Relaxed structures from a DFT study of the aqueous cleavage of the Si-N bond of Si(OSiH3)2(NH2)-NHSiH3 (a cluster model of silicon oxynitride) by H3PO4; 3 further explicit waters

They can include metastable forms and fragments. Learned potentials proposed many of the starting structures.

The reactants' complex (21 H, 2 N, 9 O, 1 P and 4 Si atoms, singlet), relaxed in B3LYP-D4 in a continuum of water:
37
pbc="F F F"
N 0.094 1.19 -1.377
Si 1.489 0.225 -0.759
O 2.335 1.297 0.099
Si 2.892 1.831 1.561
O 2.301 -0.295 -2.046
Si 3.65 -0.391 -2.994
N 0.875 -1.075 0.112
Si 0.935 -2.769 -0.254
O -0.594 1.882 3.355
P -1.391 1.331 2.073
O -0.962 2.198 0.924
O -1.179 -0.155 1.922
O -2.903 1.625 2.486
O -1.769 -0.673 -2.395
O -4.648 0.42 0.901
O -2.724 -1.359 0.085
H 0.359 1.95 -2.015
H -0.602 0.574 -1.865
H 2.292 3.154 1.841
H 2.518 0.863 2.617
H 4.365 1.95 1.476
H 3.961 -1.822 -3.207
H 4.78 0.283 -2.313
H 3.365 0.269 -4.288
H 0.201 -0.81 0.852
H 0.092 -3.137 -1.423
H 2.328 -3.178 -0.558
H 0.441 -3.505 0.934
H -2.115 -0.987 -1.523
H -0.728 1.354 4.161
H -2.113 -0.986 0.778
H -3.591 1.176 1.902
H -1.282 -1.43 -2.755
H -0.4 1.626 -0.548
H -5.366 -0.011 1.39
H -4.086 -0.316 0.556
H -2.82 -2.301 0.292

The products' complex (21 H, 2 N, 9 O, 1 P and 4 Si atoms, singlet), relaxed in B3LYP-D4 in a continuum of water:
37
pbc="F F F"
N 2.095 1.412 -1.363
Si 1.168 1.353 0.071
O 2.184 1.465 1.323
Si 2.397 1.447 2.96
O 0.029 2.506 0.118
Si -1.535 2.855 0.514
N -0.202 -1.914 -2.559
Si -1.198 -0.53 -3.202
O -0.542 -2.371 0.167
P 0.539 -1.522 0.797
O 0.27 -1.297 2.344
O 1.956 -1.972 0.627
O 0.337 -0.065 0.152
O -3.009 -1.262 0.357
O 2.503 -1.351 -2.057
O -2.127 -0.292 2.753
H 1.621 1.729 -2.21
H -2.598 -0.705 3.493
H 3.023 0.166 3.356
H 1.094 1.614 3.643
H 3.295 2.571 3.312
H -2.433 1.786 0.021
H -1.88 4.142 -0.13
H -1.662 2.98 1.984
H -0.298 -2.766 -3.126
H -0.78 -0.346 -4.604
H -0.882 0.639 -2.366
H -2.607 -0.949 -3.083
H 0.832 -1.695 -2.509
H -0.645 -0.923 2.555
H -0.456 -2.171 -1.567
H -3.675 -1.965 0.404
H -2.144 -1.731 0.231
H -2.583 -0.619 1.935
H 2.458 -1.714 -1.143
H 3.004 1.871 -1.299
H 2.451 -0.376 -1.9

An intermediate (21 H, 2 N, 9 O, 1 P and 4 Si atoms, singlet), relaxed in B3LYP-D4 in a continuum of water:
37
pbc="F F F"
N -1.139 0.141 1.757
Si 0.269 0.626 0.428
O 1.524 0.978 -0.741
Si 1.437 1.881 -2.114
O -0.884 1.42 -0.449
Si -2.346 2.021 -0.855
N 1.193 1.325 1.697
Si 2.735 2.097 1.524
O 1.285 -2.263 -1.871
P 0.033 -2.093 -0.952
O -1.189 -1.735 -1.725
O -0.081 -3.468 -0.196
O 0.381 -1.052 0.157
O 3.358 -1.006 -1.045
O -2.169 -3.536 1.357
O -3.161 -1.317 0.119
H -1.929 -0.341 1.303
H -0.783 -0.494 2.477
H 2.805 1.914 -2.69
H 1.006 3.274 -1.843
H 0.52 1.28 -3.114
H -3.266 2.005 0.31
H -2.931 1.221 -1.956
H -2.17 3.422 -1.311
H 0.826 1.316 2.647
H 2.715 3.26 0.601
H 3.098 2.601 2.876
H 3.815 1.181 1.081
H 2.158 -1.847 -1.53
H -1.527 0.953 2.246
H -0.878 -3.531 0.434
H 3.72 -1.333 -0.207
H 2.824 -0.206 -0.812
H -1.938 -3.314 2.273
H -2.656 -2.747 1.011
H -2.587 -1.434 -0.677
H -4.066 -1.198 -0.206

An intermediate (21 H, 2 N, 9 O, 1 P and 4 Si atoms, singlet), relaxed in B3LYP-D4 in a continuum of water:
37
pbc="F F F"
N 0.567 -0.561 2.084
Si -0.426 -0.158 0.464
O -1.846 -0.174 1.28
Si -2.909 0.472 2.352
O 0.117 -1.523 -0.239
Si 0.519 -3.095 -0.443
N -1.387 0.294 -1.179
Si -2.877 -0.649 -1.533
O 2.761 2.114 0.252
P 1.424 2.013 -0.615
O 1.623 1.136 -1.822
O 0.418 1.266 0.384
O 0.919 3.407 -0.837
O 3.328 -0.384 1.039
O -1.817 3.171 -0.979
O 3.095 -1.102 -1.554
H 0.289 -1.443 2.526
H 1.577 -0.618 1.874
H -3.479 1.725 1.804
H -2.216 0.763 3.632
H -3.988 -0.516 2.576
H 0.725 -3.358 -1.884
H 1.753 -3.414 0.313
H -0.588 -3.946 0.059
H -0.712 0.22 -1.951
H -3.982 -0.02 -0.785
H -2.663 -2.048 -1.117
H -3.125 -0.574 -2.99
H 3.069 1.225 0.592
H -1.63 1.308 -1.14
H 2.552 -0.284 -1.716
H 4.178 -0.606 1.447
H -0.847 3.365 -0.962
H 0.46 0.168 2.797
H -2.14 3.57 -1.8
H 3.912 -0.965 -2.056
H 3.345 -0.779 0.126

A reactant or product on its own (10 H, 1 N, 6 O, 1 P and 3 Si atoms, singlet), relaxed in B3LYP-D4 in a continuum of water:
21
pbc="F F F"
N -0.773 -1.769 0.799
Si -0.512 -0.074 0.199
O 0.926 0.35 0.738
Si 2.522 0.774 0.573
O -1.704 0.824 0.745
Si -2.301 2.083 1.65
O -0.587 -0.222 -1.413
P 0.18 -1.275 -2.408
O -0.507 -1.213 -3.723
O 0.311 -2.561 -1.651
O 1.662 -0.655 -2.48
H -1.766 -2.023 0.897
H -0.361 -2.404 0.073
H 3.324 -0.45 0.366
H 2.919 1.445 1.829
H 2.665 1.698 -0.573
H -3.276 1.525 2.612
H -2.96 3.033 0.729
H -1.178 2.735 2.36
H -0.319 -1.97 1.701
H 1.732 0.148 -3.024
